Relaxed structures: Fm-3m TbN(100) on P63/mmc MoSe2(0001)

5 cells of TbN(100) on 6 of MoSe2(0001), with [011] along [11-20]; the film is strained by −1.0% and −4.8% in the plane and +1.4% along its normal. The learned potential PET-MAD placed the film on the substrate, for up to three pairs of terminations. DFT then relaxed up to 6 Å on each side of the interface, with the rest of the substrate held and the rest of the film rigid, and the same atoms of each slab alone.

The interface (24 Mo, 45 N, 48 Se and 45 Tb atoms), relaxed in r2SCAN+rVV10:
162
Lattice="3.31 0 0 0 17.1991 0 0 0 60.48" pbc="T T F"
Se 1.66 0.955 7.283
Se 0.005 3.822 7.283
Se 1.66 6.688 7.283
Se 0.005 9.555 7.283
Se 1.66 12.421 7.283
Se 0.005 15.288 7.283
Mo 0.003 1.91 8.937
Mo 1.658 4.777 8.937
Mo 0.003 7.643 8.937
Mo 1.658 10.51 8.937
Mo 0.003 13.376 8.937
Mo 1.658 16.243 8.937
Se 1.657 0.954 10.586
Se 0.002 3.82 10.586
Se 1.657 6.687 10.586
Se 0.002 9.553 10.586
Se 1.657 12.42 10.586
Se 0.002 15.286 10.586
Se 0 1.911 13.871
Se 1.655 4.777 13.871
Se 0 7.644 13.871
Se 1.655 10.511 13.871
Se 0 13.377 13.871
Se 1.655 16.244 13.871
Mo 1.655 0.956 15.53
Mo 0 3.822 15.53
Mo 1.655 6.689 15.53
Mo 0 9.555 15.53
Mo 1.655 12.422 15.53
Mo 0 15.288 15.53
Se 0 1.911 17.19
Se 1.655 4.777 17.19
Se 0 7.644 17.19
Se 1.655 10.511 17.19
Se 0 13.377 17.19
Se 1.655 16.244 17.19
Se 1.655 0.956 20.434
Se 0 3.822 20.434
Se 1.655 6.689 20.434
Se 0 9.555 20.434
Se 1.655 12.422 20.434
Se 0 15.288 20.434
Mo 0 1.911 22.093
Mo 1.655 4.777 22.093
Mo 0 7.644 22.093
Mo 1.655 10.511 22.093
Mo 0 13.377 22.093
Mo 1.655 16.244 22.093
Se 1.655 0.956 23.753
Se 0 3.822 23.753
Se 1.655 6.689 23.753
Se 0 9.555 23.753
Se 1.655 12.422 23.753
Se 0 15.288 23.753
Se 0.011 1.939 26.943
Se 0.011 13.362 26.93
Se 1.646 16.255 26.894
Se 1.65 4.795 27.016
Se 0.004 7.644 27.04
Se 1.65 10.494 27.003
Mo 3.3 15.298 28.549
Mo 1.666 0.948 28.576
Mo 1.668 12.444 28.609
Mo 3.306 3.807 28.655
Mo 1.659 6.687 28.698
Mo 3.303 9.572 28.68
Se 1.636 16.231 30.217
Se 0.018 1.857 30.263
Se 1.647 4.746 30.327
Se 0.004 7.662 30.346
Se 1.646 10.568 30.316
Se 0.02 13.426 30.253
Tb 0.805 0.854 33.384
Tb 0.817 4.295 33.394
Tb 0.809 7.729 33.403
Tb 0.817 11.162 33.395
Tb 0.81 14.604 33.385
N 2.455 2.578 33.512
N 2.468 6.012 33.521
N 2.473 9.443 33.521
N 2.451 12.882 33.513
N 2.481 16.331 33.507
N 0.81 0.849 35.834
N 0.812 4.289 35.849
N 0.812 11.168 35.846
N 0.811 14.608 35.832
Tb 2.466 16.329 35.849
Tb 2.465 2.569 35.854
Tb 2.467 6.008 35.861
N 0.811 7.729 35.855
Tb 2.466 9.448 35.861
Tb 2.467 12.888 35.853
Tb 0.811 0.849 38.351
N 2.466 2.569 38.351
Tb 0.811 4.289 38.351
N 2.466 6.008 38.351
Tb 0.811 7.728 38.351
N 2.466 9.448 38.351
Tb 0.811 11.168 38.351
N 2.466 12.888 38.351
Tb 0.811 14.608 38.351
N 2.466 16.328 38.351
N 0.811 0.849 40.844
Tb 2.466 2.569 40.844
N 0.811 4.289 40.844
Tb 2.466 6.008 40.844
N 0.811 7.728 40.844
Tb 2.466 9.448 40.844
N 0.811 11.168 40.844
Tb 2.466 12.888 40.844
N 0.811 14.608 40.844
Tb 2.466 16.328 40.844
Tb 0.811 0.849 43.337
N 2.466 2.569 43.337
Tb 0.811 4.289 43.337
N 2.466 6.008 43.337
Tb 0.811 7.728 43.337
N 2.466 9.448 43.337
Tb 0.811 11.168 43.337
N 2.466 12.888 43.337
Tb 0.811 14.608 43.337
N 2.466 16.328 43.337
N 0.811 0.849 45.83
Tb 2.466 2.569 45.83
N 0.811 4.289 45.83
Tb 2.466 6.008 45.83
N 0.811 7.728 45.83
Tb 2.466 9.448 45.83
N 0.811 11.168 45.83
Tb 2.466 12.888 45.83
N 0.811 14.608 45.83
Tb 2.466 16.328 45.83
Tb 0.811 0.849 48.323
N 2.466 2.569 48.323
Tb 0.811 4.289 48.323
N 2.466 6.008 48.323
Tb 0.811 7.728 48.323
N 2.466 9.448 48.323
Tb 0.811 11.168 48.323
N 2.466 12.888 48.323
Tb 0.811 14.608 48.323
N 2.466 16.328 48.323
N 0.807 0.848 50.808
Tb 2.469 2.569 50.794
N 0.807 4.288 50.808
Tb 2.469 6.008 50.794
N 0.807 7.728 50.808
Tb 2.469 9.448 50.794
N 0.807 11.168 50.808
Tb 2.469 12.888 50.794
N 0.807 14.607 50.808
Tb 2.469 16.328 50.794
Tb 0.811 0.847 53.212
N 2.463 2.566 53.159
Tb 0.811 4.286 53.212
N 2.463 6.005 53.159
Tb 0.811 7.726 53.212
N 2.463 9.445 53.159
Tb 0.811 11.166 53.212
N 2.463 12.885 53.159
Tb 0.811 14.606 53.212
N 2.463 16.325 53.159

The strained slab of Fm-3m TbN(100) alone (45 N and 45 Tb atoms), relaxed in r2SCAN+rVV10:
90
Lattice="3.31 0 0 0 17.1991 0 0 0 33.6" pbc="T T F"
Tb 0.811 0.847 6.895
Tb 0.811 4.287 6.895
Tb 0.811 7.727 6.894
Tb 0.811 11.167 6.894
Tb 0.811 14.607 6.894
N 2.465 2.567 6.966
N 2.465 6.007 6.966
N 2.465 9.447 6.966
N 2.465 12.887 6.966
N 2.465 16.327 6.966
N 0.811 0.848 9.3
Tb 2.466 2.567 9.329
N 0.81 4.287 9.3
Tb 2.466 6.007 9.329
N 0.81 7.727 9.3
Tb 2.466 9.447 9.329
N 0.811 11.167 9.3
Tb 2.466 12.887 9.329
N 0.811 14.607 9.3
Tb 2.466 16.327 9.329
Tb 0.811 0.848 11.818
N 2.466 2.568 11.818
Tb 0.811 4.288 11.818
N 2.466 6.008 11.818
Tb 0.811 7.728 11.818
N 2.466 9.448 11.818
Tb 0.811 11.168 11.818
N 2.466 12.887 11.818
Tb 0.811 14.607 11.818
N 2.466 16.327 11.818
N 0.811 0.848 14.311
Tb 2.466 2.568 14.311
N 0.811 4.288 14.311
Tb 2.466 6.008 14.311
N 0.811 7.728 14.311
Tb 2.466 9.448 14.311
N 0.811 11.168 14.311
Tb 2.466 12.887 14.311
N 0.811 14.607 14.311
Tb 2.466 16.327 14.311
Tb 0.811 0.848 16.804
N 2.466 2.568 16.804
Tb 0.811 4.288 16.804
N 2.466 6.008 16.804
Tb 0.811 7.728 16.804
N 2.466 9.448 16.804
Tb 0.811 11.168 16.804
N 2.466 12.887 16.804
Tb 0.811 14.607 16.804
N 2.466 16.327 16.804
N 0.811 0.848 19.297
Tb 2.466 2.568 19.297
N 0.811 4.288 19.297
Tb 2.466 6.008 19.297
N 0.811 7.728 19.297
Tb 2.466 9.448 19.297
N 0.811 11.168 19.297
Tb 2.466 12.887 19.297
N 0.811 14.607 19.297
Tb 2.466 16.327 19.297
Tb 0.811 0.848 21.79
N 2.466 2.568 21.79
Tb 0.811 4.288 21.79
N 2.466 6.008 21.79
Tb 0.811 7.728 21.79
N 2.466 9.448 21.79
Tb 0.811 11.168 21.79
N 2.466 12.887 21.79
Tb 0.811 14.607 21.79
N 2.466 16.327 21.79
N 0.807 0.847 24.274
Tb 2.469 2.568 24.261
N 0.807 4.287 24.274
Tb 2.469 6.008 24.261
N 0.807 7.727 24.274
Tb 2.469 9.448 24.261
N 0.807 11.167 24.274
Tb 2.469 12.887 24.261
N 0.807 14.607 24.274
Tb 2.469 16.327 24.261
N 2.463 2.565 26.626
N 2.463 6.005 26.626
N 2.463 9.445 26.626
N 2.463 12.884 26.626
N 2.463 16.324 26.626
Tb 0.811 0.846 26.679
Tb 0.811 4.286 26.679
Tb 0.811 7.725 26.679
Tb 0.811 11.165 26.679
Tb 0.811 14.605 26.679
